Relaxed crystal structures

Hf2Pd2In (P4/mbm), relaxed in PBEsol:
{"group": "P4/mbm", "cell": {"a": 7.453, "c": 3.343}, "sites": [["Hf", "4g", 0.1673, 0.6673, 0], ["Pd", "4h", 0.3707, 0.8707, 0.5], ["In", "2b", 0, 0, 0.5]]}
